Relaxed point defects in Sm3NS3 (Pnma)

Each is one defect in a periodic cell, named by the atoms that it adds and removes. Nearby atoms may have rearranged, and its site needn't be the most stable one. Unless it was free, the lattice is the bulk crystal's, which may come from another functional.

One interstitial Zn atom (N12S36Sm36Zn, charge +2), relaxed in HSE06:
85
Lattice="0 -11.8281 0 -12.1643 0 0 0 0 -13.0389" pbc="T T T"
S -1.629 -10.907 -12.914
S -1.624 -6.9 -12.919
S -1.631 -2.893 -12.915
Zn -0.449 -0.987 -12.455
S -4.992 -10.852 -11.675
S -4.982 -6.899 -11.666
S -4.995 -2.947 -11.676
Sm -6.935 -8.851 -11.315
Sm -6.936 -4.947 -11.315
Sm -6.958 -0.984 -11.324
Sm -2.607 -8.852 -11.232
Sm -2.609 -4.949 -11.232
Sm -11.623 -6.9 -11.114
Sm -2.928 -0.987 -11.086
Sm -11.527 -10.657 -10.941
Sm -11.529 -3.144 -10.94
S -8.78 -10.83 -10.504
S -8.829 -6.899 -10.52
S -8.78 -2.966 -10.505
N -0.456 -0.988 -10.471
N -0.508 -8.827 -10.357
N -0.509 -4.977 -10.356
N -6.554 -8.867 -9.139
S -2.768 -6.902 -9.061
N -6.555 -4.932 -9.139
N -6.542 -0.986 -9.144
S -2.751 -10.864 -9.044
S -2.751 -2.94 -9.044
Sm -5.546 -10.83 -8.395
Sm -5.531 -6.898 -8.416
Sm -5.545 -2.967 -8.395
Sm -8.661 -8.846 -8.305
Sm -8.661 -4.95 -8.305
Sm -8.65 -0.983 -8.318
Sm -0.843 -0.989 -8.288
Sm -0.932 -8.84 -8.166
Sm -0.932 -4.966 -8.166
S -11.112 -10.809 -7.973
S -11.111 -2.995 -7.974
S -11.116 -6.903 -7.868
S -7.748 -10.836 -6.621
S -7.703 -6.898 -6.617
S -7.747 -2.96 -6.621
S -4.439 -8.865 -6.417
S -4.44 -4.939 -6.418
S -4.461 -0.988 -6.409
S -1.057 -8.868 -5.156
S -1.059 -4.928 -5.157
S -0.997 -0.985 -5.212
Sm -11.207 -10.796 -4.898
Sm -11.207 -3.002 -4.899
Sm -11.277 -6.895 -4.817
Sm -3.505 -10.842 -4.734
Sm -3.479 -6.901 -4.708
Sm -3.506 -2.964 -4.734
Sm -6.627 -8.859 -4.612
Sm -6.625 -4.945 -4.611
Sm -6.643 -0.988 -4.619
S -9.401 -8.842 -3.984
S -9.398 -4.954 -3.986
S -9.427 -0.986 -4.002
N -5.617 -10.84 -3.903
N -5.59 -6.901 -3.886
N -5.617 -2.961 -3.903
N -11.662 -10.811 -2.734
N -11.662 -2.986 -2.735
N -11.684 -6.899 -2.638
S -3.342 -0.988 -2.564
S -3.345 -8.888 -2.505
S -3.343 -4.915 -2.506
Sm -0.544 -0.985 -2.332
Sm -0.552 -8.865 -1.973
Sm -0.55 -4.935 -1.974
Sm -9.558 -10.81 -1.851
Sm -9.559 -2.992 -1.851
Sm -9.577 -6.898 -1.765
Sm -5.247 -10.845 -1.738
Sm -5.22 -6.899 -1.709
Sm -5.245 -2.959 -1.738
S -7.173 -8.872 -1.353
S -7.173 -4.93 -1.352
S -7.198 -0.989 -1.356
S -10.506 -0.987 -0.172
S -10.585 -8.897 -0.104
S -10.587 -4.902 -0.102

One interstitial Zn atom (N12S36Sm36Zn, charge +1, atomic moments summing to 0.5 μB), relaxed in HSE06:
85
Lattice="0 -11.8281 0 -12.1643 0 0 0 0 -13.0389" pbc="T T T"
S -1.551 -10.844 -12.923
S -1.552 -6.897 -12.923
S -1.588 -2.956 -12.899
Zn -9.094 -2.956 -12.533
S -4.974 -10.833 -11.686
S -4.975 -6.904 -11.684
S -4.988 -2.955 -11.681
Sm -6.939 -8.869 -11.33
Sm -2.552 -8.871 -11.257
Sm -6.868 -4.958 -11.29
Sm -2.594 -4.957 -11.258
Sm -6.867 -0.954 -11.29
Sm -2.595 -0.958 -11.259
Sm -11.586 -10.835 -11.084
Sm -11.588 -6.909 -11.084
Sm -11.744 -2.957 -10.958
S -8.791 -10.857 -10.504
S -8.793 -6.88 -10.504
N -0.44 -8.873 -10.391
N -0.503 -4.971 -10.37
N -0.503 -0.944 -10.37
S -8.858 -2.955 -10.32
N -6.536 -8.871 -9.163
S -2.735 -10.81 -9.058
S -2.735 -6.933 -9.058
N -6.531 -4.933 -9.131
S -2.72 -2.959 -9.08
N -6.53 -0.979 -9.131
Sm -5.492 -10.818 -8.42
Sm -5.492 -6.919 -8.421
Sm -5.501 -2.955 -8.406
Sm -8.652 -8.867 -8.317
Sm -0.848 -8.872 -8.22
Sm -8.634 -4.98 -8.239
Sm -0.922 -4.966 -8.201
Sm -0.923 -0.954 -8.201
Sm -8.634 -0.929 -8.24
S -11.072 -10.849 -7.876
S -11.071 -6.898 -7.875
S -11.156 -2.959 -7.906
S -7.654 -10.806 -6.621
S -7.654 -6.931 -6.621
S -7.676 -2.954 -6.642
S -4.425 -8.872 -6.414
S -4.424 -4.93 -6.413
S -4.423 -0.987 -6.412
S -1.104 -4.959 -5.151
S -1.102 -0.952 -5.151
S -1.075 -8.868 -5.133
Sm -11.399 -2.956 -4.933
Sm -11.306 -10.827 -4.804
Sm -11.306 -6.91 -4.804
Sm -3.459 -10.837 -4.723
Sm -3.46 -6.908 -4.722
Sm -3.487 -2.96 -4.702
Sm -6.605 -8.872 -4.606
Sm -6.6 -4.95 -4.612
Sm -6.601 -0.966 -4.614
S -9.428 -4.937 -4.173
S -9.428 -0.975 -4.171
S -9.418 -8.869 -3.99
N -5.566 -10.83 -3.906
N -5.567 -6.912 -3.905
N -5.607 -2.956 -3.9
N -11.701 -2.955 -2.735
N -11.65 -10.874 -2.613
N -11.65 -6.865 -2.614
S -3.306 -8.872 -2.507
S -3.333 -4.912 -2.501
S -3.334 -1.005 -2.501
Sm -9.487 -2.958 -2.224
Sm -0.507 -8.87 -1.899
Sm -0.535 -4.895 -1.931
Sm -0.536 -1.016 -1.932
Sm -9.53 -10.842 -1.818
Sm -9.531 -6.9 -1.819
Sm -5.199 -10.839 -1.731
Sm -5.198 -6.904 -1.73
Sm -5.259 -2.958 -1.723
S -7.179 -4.972 -1.487
S -7.179 -0.944 -1.486
S -7.143 -8.871 -1.386
S -10.484 -8.871 -0.115
S -10.46 -4.824 -0.117
S -10.461 -1.089 -0.118

One interstitial Zn atom (N12S36Sm36Zn), relaxed in HSE06:
85
Lattice="0 -11.8281 0 -12.1643 0 0 0 0 -13.0389" pbc="T T T"
S -1.568 -10.843 -12.921
S -1.57 -6.897 -12.921
S -1.581 -2.956 -12.902
Zn -8.859 -2.955 -12.533
S -4.988 -10.845 -11.688
S -4.989 -6.892 -11.685
S -4.95 -2.955 -11.686
Sm -6.937 -8.868 -11.335
Sm -2.555 -8.871 -11.256
Sm -6.897 -4.92 -11.318
Sm -2.594 -4.945 -11.256
Sm -6.896 -0.991 -11.317
Sm -2.594 -0.97 -11.258
Sm -11.585 -10.844 -11.1
Sm -11.586 -6.899 -11.101
Sm -11.701 -2.957 -11.006
S -8.79 -10.852 -10.503
S -8.791 -6.885 -10.503
N -0.443 -8.872 -10.4
N -0.493 -4.959 -10.38
N -0.494 -0.957 -10.38
S -8.917 -2.956 -10.238
N -6.533 -8.872 -9.166
S -2.733 -10.817 -9.061
S -2.733 -6.926 -9.061
N -6.537 -4.917 -9.142
S -2.724 -2.959 -9.069
N -6.538 -0.995 -9.142
Sm -5.499 -10.833 -8.441
Sm -5.499 -6.906 -8.444
Sm -5.507 -2.955 -8.401
Sm -8.649 -8.867 -8.324
Sm -0.843 -8.872 -8.23
Sm -8.634 -4.962 -8.242
Sm -0.906 -4.953 -8.209
Sm -0.907 -0.966 -8.208
Sm -8.636 -0.948 -8.244
S -11.071 -10.847 -7.881
S -11.07 -6.898 -7.88
S -11.175 -2.958 -7.856
S -7.651 -10.808 -6.628
S -7.649 -6.93 -6.628
S -7.672 -2.954 -6.618
S -4.419 -8.871 -6.431
S -4.432 -4.927 -6.409
S -4.43 -0.991 -6.408
S -1.074 -8.87 -5.15
S -1.107 -4.958 -5.146
S -1.105 -0.953 -5.149
Sm -11.387 -2.956 -4.881
Sm -11.309 -10.83 -4.799
Sm -11.31 -6.906 -4.798
Sm -3.453 -10.837 -4.737
Sm -3.454 -6.906 -4.734
Sm -3.503 -2.96 -4.677
Sm -6.601 -8.872 -4.624
Sm -6.609 -4.96 -4.596
Sm -6.609 -0.955 -4.598
S -9.439 -4.936 -4.148
S -9.438 -0.976 -4.147
S -9.416 -8.869 -3.998
N -5.548 -10.813 -3.923
N -5.55 -6.928 -3.921
N -5.623 -2.956 -3.892
N -11.715 -2.955 -2.695
N -11.662 -10.863 -2.618
N -11.662 -6.876 -2.616
S -3.294 -8.871 -2.519
S -3.346 -4.901 -2.487
S -3.346 -1.017 -2.488
Sm -9.469 -2.959 -2.144
Sm -0.511 -8.871 -1.898
Sm -0.531 -4.899 -1.908
Sm -0.532 -1.013 -1.909
Sm -9.541 -10.851 -1.807
Sm -9.541 -6.893 -1.807
Sm -5.194 -10.834 -1.744
Sm -5.196 -6.908 -1.743
Sm -5.324 -2.957 -1.706
S -7.179 -5.03 -1.573
S -7.18 -0.884 -1.573
S -7.142 -8.873 -1.381
S -10.494 -8.871 -0.109
S -10.467 -4.853 -0.102
S -10.469 -1.062 -0.102

One interstitial B atom (BN12S36Sm36, charge +3), loosely relaxed in r2SCAN:
85
Lattice="0 -11.8281 0 -12.1643 0 0 0 0 -13.0389" pbc="T T T"
S -1.65 -2.96 -12.974
S -1.637 -10.842 -12.94
S -1.64 -6.901 -12.942
S -5.063 -2.962 -11.875
S -5.094 -10.914 -11.576
S -5.098 -6.833 -11.579
Sm -7.098 -4.949 -11.615
Sm -7.094 -0.973 -11.608
Sm -7.037 -8.877 -11.369
Sm -2.578 -8.871 -11.251
Sm -2.653 -4.94 -11.297
Sm -2.649 -0.977 -11.297
Sm -11.707 -2.958 -11.177
Sm -11.585 -10.854 -11.121
Sm -11.586 -6.892 -11.125
S -8.932 -2.966 -10.579
S -8.745 -10.906 -10.389
N -0.467 -8.872 -10.409
S -8.747 -6.845 -10.392
N -0.515 -4.938 -10.423
N -0.513 -0.98 -10.421
B -7.236 -2.967 -9.587
N -6.779 -4.3 -9.308
N -6.784 -1.633 -9.313
S -2.76 -10.839 -9.065
N -6.533 -8.868 -9.144
S -2.762 -6.911 -9.063
S -2.759 -2.959 -9.114
Sm -5.508 -10.759 -8.484
Sm -5.52 -6.962 -8.498
Sm -8.716 -8.871 -8.246
Sm -0.896 -8.878 -8.21
Sm -8.881 -4.903 -8.211
Sm -0.936 -4.943 -8.229
Sm -8.874 -1.018 -8.211
Sm -0.934 -0.975 -8.226
Sm -5.284 -2.956 -8.013
S -11.077 -10.856 -7.883
S -11.081 -6.896 -7.884
S -11.09 -2.959 -7.893
S -7.65 -10.919 -6.692
S -7.652 -6.826 -6.69
S -4.47 -8.869 -6.52
S -7.792 -2.959 -6.501
S -4.394 -5.001 -6.425
S -4.394 -0.916 -6.428
S -1.088 -8.871 -5.193
S -1.065 -4.92 -5.183
S -1.059 -0.993 -5.182
Sm -11.283 -10.838 -4.812
Sm -11.285 -6.901 -4.812
Sm -11.245 -2.959 -4.824
Sm -3.394 -10.814 -4.727
Sm -3.395 -6.935 -4.727
Sm -3.364 -2.957 -4.688
Sm -6.603 -8.873 -4.625
Sm -6.601 -4.924 -4.585
Sm -6.599 -0.992 -4.584
S -9.376 -8.87 -4.062
S -9.399 -4.956 -4.011
S -9.399 -0.961 -4.014
N -5.551 -10.816 -3.885
N -5.553 -6.927 -3.884
N -5.537 -2.958 -3.932
N -11.651 -10.828 -2.614
N -11.649 -6.917 -2.615
S -3.279 -4.946 -2.561
N -11.652 -2.958 -2.626
S -3.276 -0.968 -2.562
S -3.277 -8.875 -2.53
Sm -0.518 -8.871 -1.856
Sm -0.511 -4.939 -1.898
Sm -0.511 -0.979 -1.895
Sm -9.504 -10.831 -1.818
Sm -9.503 -6.918 -1.815
Sm -9.515 -2.958 -1.83
Sm -5.132 -10.832 -1.711
Sm -5.129 -6.915 -1.712
Sm -5.091 -2.953 -1.714
S -7.121 -4.925 -1.442
S -7.123 -0.99 -1.439
S -7.109 -8.872 -1.317
S -10.422 -4.935 -0.069
S -10.423 -0.983 -0.066
S -10.437 -8.875 -0.045

One interstitial B atom (BN12S36Sm36, charge +1), loosely relaxed in r2SCAN:
85
Lattice="0 -11.8281 0 -12.1643 0 0 0 0 -13.0389" pbc="T T T"
S -1.668 -10.87 -12.906
S -1.625 -6.9 -12.944
S -1.665 -2.931 -12.91
S -5.129 -10.868 -11.832
S -5.13 -2.923 -11.827
Sm -7.376 -0.985 -11.758
S -4.997 -6.9 -11.669
Sm -6.969 -8.864 -11.362
Sm -6.963 -4.933 -11.357
Sm -2.591 -8.869 -11.251
Sm -2.591 -4.929 -11.252
Sm -11.582 -6.9 -11.152
Sm -2.853 -0.989 -11.156
Sm -11.643 -10.875 -11.126
Sm -11.647 -2.927 -11.119
S -8.824 -6.898 -10.483
S -8.82 -2.943 -10.452
S -8.818 -10.857 -10.448
N -0.451 -8.866 -10.411
N -0.454 -4.938 -10.411
N -0.493 -0.986 -10.364
B -5.264 -0.996 -9.893
N -6.473 -0.993 -9.352
N -6.54 -8.858 -9.157
N -6.539 -4.946 -9.152
S -2.721 -10.769 -9.038
S -2.712 -6.9 -9.039
S -2.727 -3.037 -9.037
Sm -5.487 -6.903 -8.454
Sm -5.441 -10.665 -8.329
Sm -8.693 -8.855 -8.284
Sm -8.697 -4.941 -8.286
Sm -5.444 -3.146 -8.312
Sm -8.825 -0.99 -8.31
Sm -0.844 -8.857 -8.221
Sm -0.846 -4.938 -8.22
Sm -0.925 -0.995 -8.213
S -11.034 -6.898 -7.859
S -11.054 -10.873 -7.85
S -11.049 -2.933 -7.848
S -7.678 -10.89 -6.671
S -7.679 -2.914 -6.663
S -7.67 -6.898 -6.617
S -4.41 -0.987 -6.452
S -4.429 -8.841 -6.414
S -4.43 -4.965 -6.412
S -1.087 -8.872 -5.175
S -1.088 -4.927 -5.176
S -1.093 -0.988 -5.151
Sm -11.31 -10.848 -4.819
Sm -11.294 -6.897 -4.812
Sm -11.307 -2.953 -4.819
Sm -3.426 -10.85 -4.744
Sm -3.419 -6.901 -4.698
Sm -3.426 -2.954 -4.742
Sm -6.622 -8.866 -4.598
Sm -6.622 -4.936 -4.591
Sm -6.602 -0.986 -4.648
S -9.416 -0.987 -4.056
S -9.421 -8.877 -4.038
S -9.418 -4.924 -4.042
N -5.574 -10.84 -3.918
N -5.578 -6.9 -3.879
N -5.575 -2.958 -3.915
N -11.683 -10.858 -2.608
N -11.679 -6.903 -2.612
N -11.682 -2.942 -2.607
S -3.309 -8.868 -2.525
S -3.305 -4.93 -2.525
S -3.301 -0.987 -2.544
Sm -0.543 -8.876 -1.866
Sm -0.536 -4.927 -1.867
Sm -9.528 -2.983 -1.85
Sm -9.531 -10.827 -1.85
Sm -9.524 -6.897 -1.795
Sm -0.557 -0.985 -1.844
Sm -5.142 -10.837 -1.717
Sm -5.179 -6.898 -1.687
Sm -5.14 -2.964 -1.715
S -7.16 -0.987 -1.498
S -7.156 -8.872 -1.402
S -7.155 -4.925 -1.397
S -10.478 -8.889 -0.098
S -10.479 -4.914 -0.091
S -10.346 -0.991 -0.036

One interstitial B atom (BN12S36Sm36, charge +2, atomic moments summing to 0.5 μB), loosely relaxed in r2SCAN:
85
Lattice="0 -11.8281 0 -12.1643 0 0 0 0 -13.0389" pbc="T T T"
S -1.7 -10.841 -12.924
S -1.597 -6.899 -12.942
S -1.698 -2.961 -12.926
Sm -7.766 -0.986 -11.817
S -4.987 -6.901 -11.659
S -5.257 -11.212 -11.542
S -5.254 -2.59 -11.541
Sm -6.974 -8.875 -11.322
Sm -6.972 -4.924 -11.322
Sm -2.534 -8.837 -11.209
Sm -2.534 -4.962 -11.208
Sm -2.636 -0.989 -11.192
Sm -11.635 -10.836 -11.119
Sm -11.539 -6.901 -11.142
Sm -11.636 -2.964 -11.119
S -8.78 -6.898 -10.482
S -8.887 -10.778 -10.443
N -0.439 -8.847 -10.396
N -0.438 -4.955 -10.395
S -8.887 -3.023 -10.443
B -5.523 -0.987 -10.395
N -0.472 -0.986 -10.387
N -6.56 -0.989 -9.426
S -2.713 -10.789 -9.056
N -6.529 -8.877 -9.145
N -6.528 -4.924 -9.145
S -2.711 -3.015 -9.054
S -2.695 -6.901 -9.002
Sm -5.463 -10.773 -8.415
Sm -5.479 -6.9 -8.434
Sm -5.461 -3.029 -8.413
Sm -8.69 -0.987 -8.322
Sm -8.682 -8.856 -8.245
Sm -0.831 -8.863 -8.179
Sm -8.68 -4.944 -8.247
Sm -0.829 -4.943 -8.178
Sm -0.893 -0.989 -8.198
S -11.054 -10.872 -7.859
S -11.018 -6.903 -7.852
S -11.053 -2.933 -7.858
S -7.658 -10.879 -6.652
S -7.658 -2.922 -6.652
S -7.655 -6.9 -6.598
S -4.419 -0.988 -6.469
S -4.428 -8.874 -6.428
S -4.427 -4.93 -6.427
S -1.067 -8.867 -5.163
S -1.068 -4.932 -5.163
S -1.083 -0.985 -5.166
Sm -11.286 -10.845 -4.838
Sm -3.416 -10.849 -4.754
Sm -11.261 -6.897 -4.811
Sm -11.286 -2.953 -4.838
Sm -3.416 -2.955 -4.754
Sm -3.426 -6.903 -4.73
Sm -6.599 -8.869 -4.601
Sm -6.599 -4.935 -4.601
Sm -6.607 -0.987 -4.641
S -9.412 -0.986 -4.058
S -9.39 -8.875 -4.023
S -9.388 -4.924 -4.024
N -5.565 -10.855 -3.882
N -5.576 -6.901 -3.877
N -5.564 -2.947 -3.882
N -11.675 -10.86 -2.624
N -11.653 -6.901 -2.616
N -11.675 -2.939 -2.625
S -3.296 -0.988 -2.553
S -3.307 -8.874 -2.537
S -3.306 -4.93 -2.537
Sm -9.524 -10.808 -1.882
Sm -0.537 -8.869 -1.891
Sm -0.535 -4.932 -1.892
Sm -9.524 -2.997 -1.881
Sm -0.562 -0.986 -1.896
Sm -9.519 -6.899 -1.78
Sm -5.143 -10.847 -1.727
Sm -5.159 -6.901 -1.687
Sm -5.143 -2.955 -1.727
S -7.181 -0.988 -1.501
S -7.111 -8.9 -1.32
S -7.111 -4.903 -1.319
S -10.484 -8.894 -0.1
S -10.485 -4.908 -0.099
S -10.397 -0.988 -0.052

One interstitial B atom (BN12S36Sm36, charge +3), loosely relaxed in HSE06:
85
Lattice="0 -11.8281 0 -12.1643 0 0 0 0 -13.0389" pbc="T T T"
S -1.638 -2.958 -12.953
S -1.62 -10.844 -12.92
S -1.62 -6.902 -12.92
S -5.06 -2.961 -11.888
Sm -7.044 -4.951 -11.591
Sm -7.041 -0.971 -11.587
S -5.071 -10.915 -11.544
S -5.073 -6.831 -11.545
Sm -6.98 -8.873 -11.343
Sm -2.605 -4.938 -11.284
Sm -2.603 -0.978 -11.283
Sm -2.522 -8.872 -11.237
Sm -11.703 -2.958 -11.182
Sm -11.577 -10.855 -11.133
Sm -11.58 -6.891 -11.131
S -8.904 -2.964 -10.601
S -8.722 -10.897 -10.404
N -0.438 -8.874 -10.412
S -8.725 -6.852 -10.41
N -0.493 -4.937 -10.426
N -0.492 -0.981 -10.426
B -7.24 -2.966 -9.604
N -6.771 -4.294 -9.312
N -6.775 -1.635 -9.316
S -2.724 -10.833 -9.052
N -6.503 -8.869 -9.134
S -2.729 -6.916 -9.053
S -2.738 -2.96 -9.101
Sm -5.483 -10.74 -8.469
Sm -5.495 -6.984 -8.479
Sm -8.672 -8.867 -8.265
Sm -0.892 -4.943 -8.255
Sm -0.889 -0.981 -8.254
Sm -0.836 -8.872 -8.232
Sm -8.841 -4.905 -8.227
Sm -8.836 -1.017 -8.224
Sm -5.294 -2.956 -8.032
S -11.058 -10.862 -7.899
S -11.059 -6.886 -7.896
S -11.065 -2.961 -7.914
S -7.637 -10.914 -6.719
S -7.637 -6.827 -6.713
S -4.491 -8.87 -6.502
S -7.777 -2.961 -6.52
S -4.425 -4.993 -6.403
S -4.42 -0.924 -6.402
S -1.094 -8.869 -5.188
S -1.073 -4.924 -5.174
S -1.074 -0.991 -5.174
Sm -11.319 -10.841 -4.79
Sm -11.317 -6.899 -4.791
Sm -11.287 -2.957 -4.8
Sm -3.437 -10.813 -4.716
Sm -3.44 -6.932 -4.718
Sm -3.411 -2.963 -4.673
Sm -6.615 -8.875 -4.614
Sm -6.611 -4.92 -4.578
Sm -6.612 -0.999 -4.585
S -9.398 -8.872 -4.057
S -9.419 -4.952 -4.012
S -9.42 -0.962 -4.01
N -5.574 -10.819 -3.89
N -5.575 -6.929 -3.888
N -5.56 -2.957 -3.926
N -11.675 -10.828 -2.615
N -11.676 -6.916 -2.616
S -3.301 -4.949 -2.557
N -11.671 -2.957 -2.624
S -3.306 -0.97 -2.558
S -3.301 -8.872 -2.531
Sm -0.53 -8.872 -1.864
Sm -0.521 -4.937 -1.902
Sm -0.523 -0.981 -1.903
Sm -9.555 -10.834 -1.823
Sm -9.556 -6.911 -1.823
Sm -9.56 -2.961 -1.833
Sm -5.174 -10.825 -1.739
Sm -5.173 -6.915 -1.738
Sm -5.142 -2.963 -1.726
S -7.137 -4.936 -1.425
S -7.133 -0.983 -1.427
S -7.12 -8.871 -1.318
S -10.472 -8.873 -0.076
S -10.462 -4.935 -0.091
S -10.461 -0.985 -0.092

One interstitial B atom (BN12S36Sm36, charge +1), loosely relaxed in HSE06:
85
Lattice="0 -11.8281 0 -12.1643 0 0 0 0 -13.0389" pbc="T T T"
S -1.656 -10.869 -12.891
S -1.592 -6.903 -12.926
S -1.661 -2.933 -12.889
S -5.134 -10.892 -11.828
S -5.132 -2.903 -11.83
S -4.982 -6.9 -11.664
Sm -7.348 -0.987 -11.746
Sm -6.921 -8.872 -11.336
Sm -6.917 -4.927 -11.334
Sm -2.537 -8.868 -11.238
Sm -2.535 -4.939 -11.238
Sm -11.645 -10.881 -11.126
Sm -11.559 -6.901 -11.149
Sm -11.644 -2.922 -11.129
Sm -2.832 -0.983 -11.131
S -8.807 -10.853 -10.468
S -8.788 -6.897 -10.498
S -8.807 -2.948 -10.466
N -0.426 -8.864 -10.418
N -0.426 -4.939 -10.418
N -0.488 -0.989 -10.372
B -5.26 -0.991 -9.871
N -6.465 -0.988 -9.345
N -6.513 -8.857 -9.15
N -6.513 -4.944 -9.147
S -2.701 -10.764 -9.031
S -2.684 -6.905 -9.028
S -2.7 -3.039 -9.035
Sm -5.477 -6.9 -8.453
Sm -5.426 -10.65 -8.321
Sm -8.65 -8.855 -8.296
Sm -8.653 -4.945 -8.296
Sm -5.424 -3.153 -8.313
Sm -8.774 -0.984 -8.332
Sm -0.79 -8.861 -8.245
Sm -0.795 -4.948 -8.244
Sm -0.877 -0.987 -8.241
S -11.036 -10.876 -7.862
S -11.014 -6.902 -7.868
S -11.037 -2.932 -7.864
S -7.662 -10.882 -6.692
S -7.664 -2.918 -6.692
S -7.651 -6.9 -6.637
S -4.455 -8.842 -6.391
S -4.453 -4.962 -6.389
S -4.428 -0.988 -6.418
S -1.092 -8.872 -5.166
S -1.09 -4.925 -5.166
S -1.103 -0.986 -5.141
Sm -11.347 -10.853 -4.794
Sm -11.324 -6.901 -4.789
Sm -11.346 -2.941 -4.793
Sm -3.471 -10.851 -4.725
Sm -3.46 -6.904 -4.685
Sm -3.471 -2.951 -4.722
Sm -6.632 -8.869 -4.583
Sm -6.634 -4.936 -4.585
Sm -6.614 -0.988 -4.641
S -9.432 -0.985 -4.055
S -9.44 -8.882 -4.042
S -9.443 -4.918 -4.039
N -5.595 -10.843 -3.915
N -5.596 -6.899 -3.883
N -5.597 -2.96 -3.914
N -11.7 -10.858 -2.605
N -11.693 -6.899 -2.615
N -11.7 -2.943 -2.604
S -3.331 -8.866 -2.526
S -3.333 -4.937 -2.526
S -3.327 -0.987 -2.544
Sm -9.575 -10.82 -1.856
Sm -0.549 -8.872 -1.881
Sm -0.552 -4.929 -1.879
Sm -9.574 -2.979 -1.854
Sm -0.565 -0.986 -1.852
Sm -9.566 -6.905 -1.806
Sm -5.179 -10.832 -1.732
Sm -5.225 -6.904 -1.711
Sm -5.18 -2.967 -1.732
S -7.174 -0.985 -1.496
S -7.168 -8.874 -1.403
S -7.169 -4.929 -1.404
S -10.511 -8.884 -0.121
S -10.509 -4.919 -0.123
S -10.385 -0.986 -0.062

One interstitial B atom (BN12S36Sm36, charge +2, atomic moments summing to 0.5 μB), loosely relaxed in HSE06:
85
Lattice="0 -11.8281 0 -12.1643 0 0 0 0 -13.0389" pbc="T T T"
S -1.628 -2.958 -12.951
S -1.617 -10.842 -12.922
S -1.617 -6.902 -12.924
S -5.014 -2.961 -11.89
Sm -7.002 -4.938 -11.564
Sm -7.003 -0.985 -11.558
S -5.051 -10.894 -11.541
S -5.05 -6.851 -11.55
Sm -6.978 -8.874 -11.346
Sm -2.595 -4.94 -11.269
Sm -2.596 -0.976 -11.269
Sm -2.519 -8.871 -11.232
Sm -11.684 -2.959 -11.176
Sm -11.577 -10.853 -11.134
Sm -11.577 -6.891 -11.135
S -8.865 -2.967 -10.764
S -8.717 -10.892 -10.442
N -0.431 -8.872 -10.409
S -8.719 -6.856 -10.444
N -0.483 -4.937 -10.424
N -0.481 -0.982 -10.427
B -7.314 -2.972 -9.587
N -6.788 -4.298 -9.313
N -6.8 -1.641 -9.317
N -6.494 -8.863 -9.137
S -2.726 -2.959 -9.085
S -2.719 -10.831 -9.04
S -2.728 -6.916 -9.041
Sm -5.487 -10.727 -8.454
Sm -5.503 -6.978 -8.467
Sm -8.677 -8.87 -8.274
Sm -0.859 -4.944 -8.253
Sm -0.858 -0.978 -8.256
Sm -0.822 -8.872 -8.23
Sm -8.841 -4.864 -8.237
Sm -8.836 -1.055 -8.242
Sm -5.312 -2.954 -8.069
S -11.029 -2.958 -7.965
S -11.045 -10.853 -7.909
S -11.044 -6.895 -7.907
S -7.632 -10.903 -6.707
S -7.637 -6.839 -6.702
S -4.482 -8.865 -6.501
S -7.735 -2.959 -6.476
S -4.435 -4.973 -6.407
S -4.43 -0.942 -6.404
S -1.105 -8.871 -5.19
S -1.066 -4.918 -5.176
S -1.064 -0.995 -5.176
Sm -11.315 -10.837 -4.801
Sm -11.316 -6.901 -4.801
Sm -11.275 -2.96 -4.794
Sm -3.452 -10.822 -4.724
Sm -3.453 -6.919 -4.725
Sm -3.411 -2.96 -4.675
Sm -6.623 -8.871 -4.634
Sm -6.621 -4.911 -4.588
Sm -6.624 -1.006 -4.592
S -9.402 -8.87 -4.044
S -9.423 -4.955 -3.998
S -9.426 -0.963 -3.995
N -5.577 -10.814 -3.895
N -5.577 -6.929 -3.894
N -5.549 -2.956 -3.916
N -11.684 -10.828 -2.628
N -11.684 -6.918 -2.629
S -3.312 -4.946 -2.551
N -11.672 -2.956 -2.629
S -3.315 -0.969 -2.555
S -3.312 -8.873 -2.538
Sm -0.539 -8.872 -1.876
Sm -0.527 -4.936 -1.91
Sm -0.531 -0.98 -1.908
Sm -9.565 -10.835 -1.823
Sm -9.566 -6.908 -1.821
Sm -9.565 -2.964 -1.804
Sm -5.195 -10.827 -1.743
Sm -5.19 -6.915 -1.742
Sm -5.157 -2.957 -1.723
S -7.138 -4.93 -1.411
S -7.141 -0.988 -1.41
S -7.13 -8.87 -1.312
S -10.493 -8.874 -0.087
S -10.504 -4.948 -0.107
S -10.499 -0.972 -0.107
